Relaxed structures: F-43m GaSb(110) on Ia-3 Lu2O3(110)

6 cells of GaSb(110) on 2 of Lu2O3(110), with [1-1-1] along [001]; the film is strained by −3.2% and −3.2% in the plane and +2.2% along its normal. The learned potential PET-MAD placed the film on the substrate, for up to three pairs of terminations. DFT then relaxed up to 6 Å on each side of the interface, with the rest of the substrate held and the rest of the film rigid, and the same atoms of each slab alone.

The interface (66 Ga, 80 Lu, 120 O and 66 Sb atoms), relaxed in r2SCAN+rVV10:
332
Lattice="5.9118 8.3605 0 -11.8235 8.3605 0 0 0 56" pbc="T T F"
O 0.826 4.126 7.083
O -2.13 12.486 7.083
O -8.106 10.649 7.166
O 0.762 10.649 7.166
O -2.43 5.718 7.305
O -6.493 6.754 7.324
O 2.374 6.754 7.324
Lu -7.642 8.573 7.313
Lu 1.225 8.573 7.313
O -5.386 14.079 7.305
Lu 1.488 2.146 7.487
Lu -4.407 6.322 7.524
Lu 4.46 6.322 7.524
Lu -1.467 10.507 7.487
O -0.664 1.874 7.674
Lu -1.201 4.028 7.665
O -9.637 8.367 7.706
O -0.769 8.367 7.706
O -3.62 10.235 7.674
Lu -4.157 12.388 7.665
Lu -7.2 5.172 8.755
Lu 1.668 5.172 8.755
O -3.788 7.588 9.036
O 5.08 7.588 9.036
O -4.957 5.049 9.066
Lu -1.661 7.018 9.084
O -6.746 9.131 9.094
O 2.121 9.131 9.094
O -7.913 13.41 9.066
Lu -4.617 15.379 9.084
Lu -7.57 11.251 9.17
Lu 1.298 11.251 9.17
O -2.498 3.281 9.332
O -0.438 5.22 9.321
O -5.454 11.641 9.332
O -3.393 13.58 9.321
Lu -1.642 1.225 9.429
O 1.997 2.998 9.365
Lu -4.598 9.585 9.429
O -0.959 11.359 9.365
O -9.585 8.261 10.685
O -0.718 8.261 10.685
O -6.9 6.208 10.763
O 1.968 6.208 10.763
Lu -4.64 6.411 10.812
Lu 4.228 6.411 10.812
O -0.435 2.232 10.957
Lu -1.466 4.191 11.028
Lu -7.395 8.357 11.044
Lu 1.472 8.357 11.044
O -3.391 10.593 10.957
Lu -4.421 12.552 11.028
O -2.509 6.129 11.104
O -5.465 14.489 11.104
Lu -10.138 10.319 11.256
Lu -1.271 10.319 11.256
O -7.888 10.516 11.263
O 0.979 10.516 11.263
O -5.194 8.432 11.369
O 3.674 8.432 11.369
Lu -10.15 7.177 12.615
Lu -1.282 7.177 12.615
O -2.507 3.132 12.691
O -4.941 5.407 12.699
O -5.463 11.492 12.691
O -7.896 13.767 12.699
O -0.449 5.082 12.776
O -3.405 13.442 12.776
Lu -1.282 1.322 12.855
O 1.985 3.361 12.934
Lu -7.194 5.503 12.855
Lu 1.674 5.503 12.855
Lu -4.238 9.683 12.855
O -0.971 11.721 12.934
O -8.035 7.595 13.011
O 0.832 7.595 13.011
O -10.991 9.131 13.019
O -2.123 9.131 13.019
Lu -4.63 3.274 13.095
Lu -7.586 11.634 13.095
O -5.079 8.356 14.345
O 3.788 8.356 14.345
Lu -1.674 4.319 14.425
O -2.252 6.504 14.43
Lu -4.63 12.679 14.425
O -5.208 14.865 14.43
O -8.164 10.13 14.58
O 0.703 10.13 14.58
Lu 1.478 2.09 14.665
O -0.704 2.41 14.75
Lu -4.434 6.27 14.665
Lu 4.434 6.27 14.665
Lu -1.478 10.451 14.665
O -3.659 10.771 14.75
O -6.615 6.037 14.9
O 2.252 6.037 14.9
Lu -7.194 8.222 14.905
Lu 1.674 8.222 14.905
O -3.788 4.185 14.985
O -6.744 12.545 14.985
Lu -1.282 0.906 16.235
Lu -4.238 9.267 16.235
O 2.123 3.41 16.311
O -0.832 4.946 16.319
O -0.832 11.77 16.311
O -3.788 13.306 16.319
O -10.852 9.18 16.396
O -1.985 9.18 16.396
Lu -1.674 7.038 16.475
Lu -7.586 11.219 16.475
Lu 1.282 11.219 16.475
Lu -4.63 15.399 16.475
O -3.927 7.134 16.631
O 4.941 7.134 16.631
O -8.419 7.459 16.554
O 0.449 7.459 16.554
O -6.361 9.409 16.639
O 2.507 9.409 16.639
Lu -7.586 5.364 16.715
Lu 1.282 5.364 16.715
O -0.971 2.046 18.05
Lu 1.282 2.229 18.045
O -3.659 4.094 17.965
O -3.927 10.406 18.05
Lu -1.674 10.589 18.045
O -6.615 12.454 17.965
O -6.361 6.411 18.2
O 2.507 6.411 18.2
Lu -1.478 4.18 18.285
Lu -7.39 8.361 18.285
Lu 1.478 8.361 18.285
Lu -4.434 12.541 18.285
O -8.419 10.31 18.37
O 0.449 10.31 18.37
Lu -4.238 6.132 18.525
O -1.985 6.315 18.52
Lu -7.194 14.492 18.525
O -4.941 14.675 18.52
O 0.704 4.267 18.605
O -2.252 12.627 18.605
Lu 1.637 11.359 19.846
O -8.428 7.301 19.924
O 0.421 7.32 19.914
O -10.862 9.577 19.915
Lu -7.176 11.38 19.859
O -6.345 9.262 20.005
O 2.49 9.272 19.995
O -1.959 9.592 19.99
Lu -1.293 1.294 20.057
Lu -7.177 5.494 20.097
Lu 1.682 5.517 20.084
O 4.941 7.552 20.133
Lu -4.239 9.695 20.095
O -2.15 3.413 20.234
O -5.07 4.958 20.229
O -3.89 7.534 20.165
O -8.043 13.332 20.232
Lu -1.687 7.449 20.342
Lu -10.555 7.465 20.298
O -5.047 11.801 20.266
O 0.77 4.241 21.65
O -8.187 10.657 21.605
Lu -7.593 8.494 21.656
Lu 1.282 8.493 21.653
O 0.63 10.674 21.658
O -2.01 12.485 21.657
O -5.239 14.346 21.817
Lu 1.483 2.101 21.908
O -2.144 5.949 21.926
O 2.216 6.595 21.945
Lu -4.454 6.26 21.962
Lu 4.39 6.341 21.96
O -6.6 6.598 21.958
Lu -1.512 10.413 21.967
O -0.708 1.847 22.081
Lu -1.342 3.966 22.065
O -3.665 10.242 22.131
O -9.718 8.384 22.241
Lu -4.241 12.432 22.249
O -0.831 8.35 22.356
O 2.287 9.2 23.325
O -7.97 13.244 23.319
O -5.016 4.844 23.399
Lu 1.756 5.024 23.399
Lu -7.155 5.09 23.425
O -3.716 7.685 23.37
O 5.139 7.674 23.549
O -6.756 9.153 23.485
Lu -4.662 15.394 23.55
Lu -7.621 11.219 23.631
Lu 1.364 11.204 23.602
O -2.483 3.277 23.655
Lu -1.73 7.053 23.683
O -5.464 11.531 23.703
O -3.286 13.834 23.673
O 1.987 2.923 23.767
Lu -4.768 9.507 23.772
Lu 4.211 9.551 23.819
O -1.048 11.267 24.157
O -0.028 5.821 24.518
Ga -1.194 10.704 25.969
Ga 0.42 5.162 26.243
Sb -6.864 7.173 26.162
Sb -2.797 8.608 26.32
Sb -0.806 2.846 26.392
Sb 3.04 4.372 26.376
Sb 1.228 9.762 26.403
Sb -4.921 14.051 26.392
Ga -3.227 3.464 27
Ga -5.306 9.069 27
Ga -9.257 7.645 27.075
Ga -7.301 14.693 27.122
Sb -1.836 12.087 28.406
Ga -6.472 5.991 28.575
Sb 0.036 6.56 28.553
Sb -3.931 5.33 28.69
Ga -2.401 7.466 28.708
Ga -8.434 11.63 28.723
Ga -4.289 12.9 28.693
Ga -0.456 1.851 28.771
Ga 1.412 8.757 28.809
Sb -5.916 10.843 28.786
Sb 3.93 8.112 28.878
Sb -9.805 9.424 28.863
Ga -1.499 10.953 30.827
Ga -3.461 3.938 30.906
Ga 0.473 5.336 30.881
Sb -6.847 7.272 30.88
Sb -2.914 8.767 30.93
Sb -4.865 14.247 30.905
Sb -0.972 3.189 30.954
Sb 2.956 4.56 30.959
Ga 4.475 6.656 30.978
Ga -9.317 8.024 31.01
Ga -5.421 9.439 30.963
Sb 0.966 10.159 30.961
Ga -0.485 1.815 33.138
Sb -3.916 5.251 33.137
Ga -6.397 5.996 33.138
Sb 0.026 6.644 33.137
Ga -2.456 7.389 33.138
Sb 3.967 8.037 33.137
Ga 1.485 8.782 33.138
Sb -9.827 9.431 33.137
Sb -5.886 10.824 33.137
Ga -8.368 11.569 33.138
Sb -1.945 12.218 33.137
Ga -4.426 12.963 33.138
Sb -0.96 3.161 35.344
Ga -3.441 3.905 35.345
Sb 2.982 4.554 35.344
Ga 0.5 5.299 35.345
Ga 4.441 6.692 35.345
Sb -6.872 7.341 35.344
Ga -9.353 8.086 35.345
Sb -2.93 8.734 35.344
Ga -5.412 9.479 35.345
Sb 1.011 10.128 35.344
Ga -1.471 10.873 35.345
Sb -4.901 14.308 35.344
Ga -0.485 1.815 37.552
Sb -3.916 5.251 37.552
Ga -6.397 5.996 37.552
Sb 0.026 6.644 37.552
Ga -2.456 7.389 37.552
Sb 3.967 8.037 37.552
Ga 1.485 8.782 37.552
Sb -9.827 9.431 37.552
Sb -5.886 10.824 37.552
Ga -8.368 11.569 37.552
Sb -1.945 12.218 37.552
Ga -4.426 12.963 37.552
Sb -0.96 3.161 39.759
Ga -3.441 3.905 39.759
Sb 2.982 4.554 39.759
Ga 0.5 5.299 39.759
Ga 4.441 6.692 39.759
Sb -6.872 7.341 39.759
Ga -9.353 8.086 39.759
Sb -2.93 8.734 39.759
Ga -5.412 9.479 39.759
Sb 1.011 10.128 39.759
Ga -1.471 10.873 39.759
Sb -4.901 14.308 39.759
Ga -0.485 1.815 41.966
Sb -3.916 5.251 41.966
Ga -6.397 5.996 41.966
Sb 0.026 6.644 41.966
Ga -2.456 7.389 41.966
Sb 3.967 8.037 41.966
Ga 1.485 8.782 41.966
Sb -9.827 9.431 41.966
Sb -5.886 10.824 41.966
Ga -8.368 11.569 41.966
Sb -1.945 12.218 41.966
Ga -4.426 12.963 41.966
Ga -3.441 3.89 44.147
Ga 0.5 5.284 44.147
Ga 4.442 6.677 44.147
Ga -9.352 8.07 44.147
Ga -5.411 9.464 44.147
Ga -1.47 10.857 44.147
Sb -0.957 3.137 44.199
Sb 2.984 4.53 44.199
Sb -6.869 7.317 44.199
Sb -2.928 8.71 44.199
Sb 1.013 10.104 44.199
Sb -4.899 14.284 44.199
Sb -3.931 5.256 46.329
Sb 0.01 6.649 46.329
Sb 3.951 8.043 46.329
Sb -9.843 9.436 46.329
Sb -5.902 10.829 46.329
Sb -1.96 12.223 46.329
Ga -0.509 1.844 46.492
Ga -6.421 6.024 46.492
Ga -2.48 7.418 46.492
Ga 1.462 8.811 46.492
Ga -8.391 11.598 46.492
Ga -4.45 12.991 46.492
Ga -3.286 3.46 48.087
Ga 0.655 4.853 48.087
Ga -9.198 7.64 48.087
Ga -5.257 9.034 48.087
Ga -1.316 10.427 48.087
Ga -7.228 14.607 48.087
Sb -0.884 2.934 48.895
Sb 3.058 4.328 48.895
Sb -6.795 7.115 48.895
Sb -2.854 8.508 48.895
Sb 1.087 9.902 48.895
Sb -4.825 14.082 48.895

The strained slab of F-43m GaSb(110) alone (66 Ga and 66 Sb atoms), relaxed in r2SCAN+rVV10:
132
Lattice="5.9118 8.3605 0 -11.8235 8.3605 0 0 0 35.84" pbc="T T F"
Sb -0.904 2.895 6.569
Sb -6.816 7.075 6.569
Sb -2.874 8.469 6.569
Sb 1.067 9.862 6.569
Sb -8.786 12.649 6.569
Sb -4.845 14.043 6.569
Ga -3.309 3.429 7.373
Ga 0.632 4.822 7.374
Ga -9.221 7.609 7.373
Ga -5.28 9.002 7.374
Ga -1.339 10.396 7.373
Ga -7.25 14.576 7.373
Ga -0.522 1.817 8.982
Ga -6.434 5.997 8.982
Ga -2.492 7.391 8.982
Ga 1.449 8.784 8.982
Ga -8.404 11.571 8.982
Ga -4.463 12.965 8.982
Sb -3.944 5.226 9.142
Sb -0.003 6.62 9.142
Sb 3.938 8.013 9.142
Sb -9.856 9.407 9.142
Sb -5.915 10.8 9.142
Sb -1.973 12.194 9.142
Sb -0.976 3.102 11.266
Ga -3.46 3.856 11.331
Sb 2.965 4.496 11.266
Ga 0.481 5.249 11.331
Ga 4.423 6.643 11.331
Sb -6.888 7.282 11.266
Ga -9.371 8.036 11.331
Sb -2.947 8.676 11.266
Ga -5.43 9.43 11.331
Sb 0.994 10.069 11.266
Ga -1.489 10.823 11.331
Sb -4.917 14.249 11.266
Ga -0.51 1.783 13.506
Sb -3.941 5.218 13.506
Ga -6.422 5.963 13.506
Sb 0.001 6.612 13.506
Ga -2.481 7.357 13.506
Sb 3.942 8.005 13.506
Ga 1.46 8.75 13.506
Sb -9.852 9.399 13.506
Sb -5.911 10.792 13.506
Ga -8.393 11.537 13.506
Sb -1.97 12.185 13.506
Ga -4.451 12.93 13.506
Sb -0.985 3.128 15.713
Ga -3.466 3.873 15.713
Sb 2.957 4.522 15.713
Ga 0.475 5.267 15.713
Ga 4.416 6.66 15.713
Sb -6.896 7.309 15.713
Ga -9.378 8.053 15.713
Sb -2.955 8.702 15.713
Ga -5.437 9.447 15.713
Sb 0.986 10.095 15.713
Ga -1.496 10.84 15.713
Sb -4.926 14.276 15.713
Ga -0.51 1.783 17.921
Sb -3.941 5.218 17.92
Ga -6.422 5.963 17.921
Sb 0.001 6.612 17.92
Ga -2.481 7.357 17.921
Sb 3.942 8.005 17.92
Ga 1.46 8.75 17.921
Sb -9.852 9.399 17.92
Sb -5.911 10.792 17.92
Ga -8.393 11.537 17.921
Sb -1.97 12.185 17.92
Ga -4.451 12.93 17.921
Sb -0.985 3.128 20.128
Ga -3.466 3.873 20.128
Sb 2.957 4.522 20.128
Ga 0.475 5.267 20.128
Ga 4.416 6.66 20.128
Sb -6.896 7.309 20.128
Ga -9.378 8.053 20.128
Sb -2.955 8.702 20.128
Ga -5.437 9.447 20.128
Sb 0.986 10.095 20.128
Ga -1.496 10.84 20.128
Sb -4.926 14.276 20.128
Ga -0.51 1.783 22.335
Sb -3.941 5.218 22.335
Ga -6.422 5.963 22.335
Sb 0.001 6.612 22.335
Ga -2.481 7.357 22.335
Sb 3.942 8.005 22.335
Ga 1.46 8.75 22.335
Sb -9.852 9.399 22.335
Sb -5.911 10.792 22.335
Ga -8.393 11.537 22.335
Sb -1.97 12.185 22.335
Ga -4.451 12.93 22.335
Ga -3.466 3.858 24.516
Ga 0.476 5.251 24.516
Ga 4.417 6.645 24.516
Ga -9.377 8.038 24.516
Ga -5.436 9.431 24.516
Ga -1.495 10.825 24.516
Sb -0.982 3.104 24.567
Sb 2.959 4.498 24.567
Sb -6.894 7.285 24.567
Sb -2.953 8.678 24.567
Sb 0.988 10.071 24.567
Sb -4.924 14.252 24.567
Sb -3.956 5.223 26.697
Sb -0.015 6.617 26.697
Sb 3.926 8.01 26.697
Sb -9.868 9.404 26.697
Sb -5.927 10.797 26.697
Sb -1.986 12.19 26.697
Ga -0.534 1.812 26.86
Ga -6.446 5.992 26.86
Ga -2.505 7.386 26.86
Ga 1.437 8.779 26.86
Ga -8.416 11.566 26.86
Ga -4.475 12.959 26.86
Ga -3.312 3.428 28.456
Ga 0.63 4.821 28.456
Ga -9.223 7.608 28.456
Ga -5.282 9.001 28.456
Ga -1.341 10.395 28.456
Ga -7.253 14.575 28.456
Sb -0.909 2.902 29.264
Sb 3.033 4.295 29.264
Sb -6.821 7.082 29.264
Sb -2.879 8.476 29.264
Sb 1.062 9.869 29.264
Sb -4.85 14.049 29.264

The interface (66 Ga, 80 Lu, 120 O and 66 Sb atoms), relaxed in r2SCAN+rVV10:
332
Lattice="5.9118 8.3605 0 -11.8235 8.3605 0 0 0 56" pbc="T T F"
Lu 1.667 4.94 7.228
O -5.064 4.956 7.233
O -3.636 7.742 7.156
O 5.231 7.742 7.156
O -6.857 9.109 7.155
O 2.011 9.109 7.155
O -8.02 13.316 7.233
Lu -1.288 13.3 7.228
O -0.438 5.33 7.323
O -3.394 13.69 7.323
Lu -1.708 7.018 7.441
Lu -7.609 11.172 7.42
Lu 1.258 11.172 7.42
Lu -4.664 15.379 7.441
O 1.951 2.932 7.497
O -2.59 3.157 7.548
O -1.005 11.293 7.497
O -5.546 11.518 7.548
Lu -4.771 9.493 7.601
Lu 4.097 9.493 7.601
Lu -4.627 6.384 8.734
Lu 4.241 6.384 8.734
O -9.61 8.266 8.765
O -0.742 8.266 8.765
O -6.918 6.172 8.895
O 1.949 6.173 8.895
Lu -1.437 4.136 8.986
Lu -4.393 12.496 8.986
O -0.464 2.188 9.05
Lu -7.423 8.334 9.069
Lu 1.444 8.334 9.069
O -3.42 10.548 9.05
O -2.495 6.112 9.163
O -5.451 14.472 9.163
O -5.255 8.445 9.426
O 3.612 8.445 9.426
Lu -10.188 10.306 9.367
Lu -1.321 10.306 9.367
O -7.92 10.463 9.41
O 0.948 10.463 9.41
O -4.913 5.439 10.748
Lu -1.287 7.152 10.728
O -7.869 13.799 10.748
Lu -4.243 15.513 10.728
O -2.499 3.146 10.776
O -5.455 11.506 10.776
Lu -1.303 1.327 10.939
O -0.446 5.077 10.869
Lu -4.259 9.687 10.939
O -3.402 13.438 10.869
O 1.973 3.367 11.029
Lu -7.19 5.506 10.961
Lu 1.678 5.506 10.961
O -0.983 11.727 11.029
O -8.06 7.6 11.112
O 0.807 7.6 11.112
O -11.003 9.106 11.125
O -2.136 9.106 11.125
Lu -4.619 3.291 11.177
Lu -7.575 11.652 11.177
O -5.079 8.356 12.45
O 3.788 8.356 12.45
Lu -1.674 4.319 12.53
O -2.252 6.504 12.535
Lu -4.63 12.679 12.53
O -5.208 14.865 12.535
O -8.164 10.13 12.685
O 0.703 10.13 12.685
Lu 1.478 2.09 12.77
Lu -4.434 6.27 12.77
Lu 4.434 6.27 12.77
Lu -1.478 10.451 12.77
O -0.704 2.41 12.855
O -3.659 10.771 12.855
O -6.615 6.037 13.005
O 2.252 6.037 13.005
Lu -7.194 8.222 13.01
Lu 1.674 8.222 13.01
O -3.788 4.185 13.09
O -6.744 12.545 13.09
Lu -1.282 0.906 14.34
Lu -4.238 9.267 14.34
O 2.123 3.41 14.416
O -0.832 4.946 14.424
O -0.832 11.77 14.416
O -3.788 13.306 14.424
O -10.852 9.18 14.501
O -1.985 9.18 14.501
Lu -1.674 7.038 14.58
Lu -7.586 11.219 14.58
Lu 1.282 11.219 14.58
Lu -4.63 15.399 14.58
O -3.927 7.134 14.736
O 4.941 7.134 14.736
O -8.419 7.459 14.659
O 0.449 7.459 14.659
O -6.361 9.409 14.744
O 2.507 9.409 14.744
Lu -7.586 5.364 14.82
Lu 1.282 5.364 14.82
Lu 1.282 2.229 16.15
O -3.659 4.094 16.07
Lu -1.674 10.589 16.15
O -6.615 12.454 16.07
O -0.971 2.046 16.155
O -3.927 10.406 16.155
O -6.361 6.411 16.305
O 2.507 6.411 16.305
Lu -1.478 4.18 16.39
Lu -7.39 8.361 16.39
Lu 1.478 8.361 16.39
Lu -4.434 12.541 16.39
O -8.419 10.31 16.475
O 0.449 10.31 16.475
Lu -4.238 6.132 16.63
O -1.985 6.315 16.625
Lu -7.194 14.492 16.63
O -4.941 14.675 16.625
O 0.704 4.267 16.71
O -2.252 12.627 16.71
Lu -4.238 2.997 17.96
O -8.419 7.312 18.036
O 0.449 7.312 18.036
O -10.852 9.587 18.044
O -1.985 9.587 18.044
Lu -7.194 11.357 17.96
O -6.361 9.262 18.121
O 2.507 9.262 18.121
Lu -1.282 1.322 18.2
Lu -7.194 5.503 18.2
Lu 1.674 5.503 18.2
Lu -4.238 9.683 18.2
O -3.927 7.541 18.279
O 4.941 7.541 18.279
O -2.123 3.414 18.356
O -5.079 4.951 18.364
Lu -10.542 7.454 18.44
Lu -1.674 7.454 18.44
O -5.079 11.775 18.356
O -8.035 13.311 18.364
O 0.814 4.184 19.678
O -8.186 10.677 19.739
O -2.122 12.533 19.729
Lu -7.58 8.506 19.755
Lu 1.269 8.505 19.77
O 0.711 10.716 19.8
O -2.259 5.934 19.929
O -5.194 14.318 19.923
Lu 1.473 2.104 19.981
Lu -4.441 6.268 19.989
Lu -1.492 10.428 20.033
Lu -7.375 14.634 20.032
O -6.63 6.586 20.083
O 2.272 6.615 20.09
Lu -1.276 4.027 20.242
O -3.661 10.228 20.237
Lu -4.228 12.396 20.224
O -0.711 1.832 20.256
O -9.71 8.361 20.299
O -0.843 8.357 20.302
Lu -7.171 5.112 21.626
Lu 1.705 5.106 21.586
O -3.833 7.595 21.633
O -6.749 9.158 21.617
O -4.963 4.988 21.682
O 2.043 9.192 21.693
O 5.153 7.511 21.804
Lu -7.584 11.233 21.806
Lu 1.277 11.244 21.806
O -7.881 13.392 21.76
Lu -4.569 15.469 21.792
O 2.005 2.97 21.915
Lu -1.716 7.011 21.874
O -5.46 11.674 21.897
O -2.487 3.255 21.969
O -0.431 5.22 21.976
O -3.465 13.604 22.049
Lu -4.639 9.539 22.108
O -0.89 11.277 22.06
Lu -1.597 1.194 22.199
O -9.603 8.369 23.184
O -0.733 8.38 23.165
O -6.847 6.325 23.28
O 1.998 6.26 23.329
Lu -4.67 6.515 23.301
O -3.361 10.678 23.392
O -0.328 2.338 23.52
Lu -1.433 4.204 23.515
O -2.655 5.904 23.503
Lu 4.159 6.439 23.463
Lu 1.431 8.279 23.5
Lu -4.422 12.483 23.502
Lu -7.353 8.401 23.567
Lu -10.04 10.301 23.721
O -7.915 10.51 23.741
O 3.547 8.42 23.771
Lu -1.352 10.218 23.822
O -5.255 8.468 23.868
O 0.798 10.327 24.36
O -5.686 14.102 24.375
Sb -3.053 8.233 26.117
Ga 1.466 10.276 26.137
Ga -4.878 14.415 26.08
Sb 2.729 4.073 26.152
Sb -9.112 8.113 26.243
Sb -2.938 4.033 26.306
Sb -3.008 12.408 26.276
Sb 3.04 8.099 26.37
Ga -4.333 6.128 26.901
Ga -4.409 10.283 26.856
Ga -10.346 10.29 26.996
Ga 1.506 6.155 27.081
Sb -0.197 10.25 28.392
Ga -1.906 8.262 28.545
Ga -7.824 12.375 28.537
Sb -6.194 14.406 28.478
Ga -7.88 8.151 28.588
Sb -6.312 10.252 28.639
Ga -1.79 12.314 28.622
Ga -1.876 3.971 28.704
Sb -6.23 6.114 28.681
Sb -0.368 1.856 28.795
Sb -0.427 6.123 28.777
Ga 4.021 8.08 28.777
Sb 2.655 4.012 30.824
Sb -3.262 8.226 30.824
Ga 1.019 10.271 30.772
Sb -3.26 12.346 30.824
Ga -4.848 14.408 30.787
Ga 1.144 1.914 30.925
Sb -3.33 3.986 30.876
Ga -4.79 6.131 30.889
Ga 1.099 6.085 30.902
Sb -9.208 8.142 30.859
Sb 2.585 8.198 30.93
Ga -4.844 10.28 30.851
Sb -0.338 1.906 33.064
Ga -1.868 3.997 33.064
Sb -6.25 6.086 33.064
Sb -0.338 6.086 33.064
Ga -7.779 8.177 33.064
Ga -1.868 8.177 33.064
Ga 4.044 8.177 33.064
Sb -6.25 10.266 33.064
Sb -0.338 10.266 33.064
Ga -7.779 12.357 33.064
Ga -1.868 12.357 33.064
Sb -6.25 14.447 33.064
Ga 1.088 1.907 35.272
Sb -3.294 3.996 35.271
Sb 2.618 3.996 35.271
Ga -4.824 6.087 35.272
Ga 1.088 6.087 35.272
Sb -9.206 8.176 35.271
Sb -3.294 8.176 35.271
Sb 2.618 8.176 35.271
Ga -4.824 10.267 35.272
Ga 1.088 10.267 35.272
Sb -3.294 12.356 35.271
Ga -4.824 14.447 35.272
Sb -0.338 1.906 37.478
Ga -1.868 3.997 37.479
Sb -6.25 6.086 37.478
Sb -0.338 6.086 37.478
Ga -7.779 8.177 37.479
Ga -1.868 8.177 37.479
Ga 4.044 8.177 37.479
Sb -6.25 10.266 37.478
Sb -0.338 10.266 37.478
Ga -7.779 12.357 37.479
Ga -1.868 12.357 37.479
Sb -6.25 14.447 37.478
Ga 1.088 1.907 39.686
Sb -3.294 3.996 39.686
Sb 2.618 3.996 39.686
Ga -4.824 6.087 39.686
Ga 1.088 6.087 39.686
Sb -9.206 8.176 39.686
Sb -3.294 8.176 39.686
Sb 2.618 8.176 39.686
Ga -4.824 10.267 39.686
Ga 1.088 10.267 39.686
Sb -3.294 12.356 39.686
Ga -4.824 14.447 39.686
Sb -0.338 1.906 41.893
Ga -1.868 3.997 41.893
Sb -6.25 6.086 41.893
Sb -0.338 6.086 41.893
Ga -7.779 8.177 41.893
Ga -1.868 8.177 41.893
Ga 4.044 8.177 41.893
Sb -6.25 10.266 41.893
Sb -0.338 10.266 41.893
Ga -7.779 12.357 41.893
Ga -1.868 12.357 41.893
Sb -6.25 14.447 41.893
Ga 1.103 1.912 44.074
Sb -3.271 4.002 44.126
Sb 2.641 4.002 44.126
Ga -4.809 6.092 44.074
Ga 1.103 6.092 44.074
Sb -9.183 8.182 44.126
Sb -3.271 8.182 44.126
Sb 2.641 8.182 44.126
Ga -4.809 10.272 44.074
Ga 1.103 10.272 44.074
Sb -3.271 12.362 44.126
Ga -4.809 14.452 44.074
Sb -0.348 1.919 46.255
Sb -6.26 6.099 46.255
Sb -0.348 6.099 46.255
Sb -6.26 10.279 46.255
Sb -0.348 10.279 46.255
Sb -6.26 14.459 46.255
Ga -1.903 4.01 46.419
Ga -7.814 8.19 46.419
Ga -1.903 8.19 46.419
Ga 4.009 8.19 46.419
Ga -7.814 12.37 46.419
Ga -1.903 12.37 46.419
Ga -4.352 6.09 48.014
Ga 1.56 6.09 48.014
Ga -10.264 10.27 48.014
Ga -4.352 10.27 48.014
Ga 1.56 10.27 48.014
Ga -4.352 14.45 48.014
Sb -3.056 4 48.822
Sb -8.967 8.18 48.822
Sb -3.056 8.18 48.822
Sb 2.856 8.18 48.822
Sb -8.967 12.36 48.822
Sb -3.056 12.36 48.822
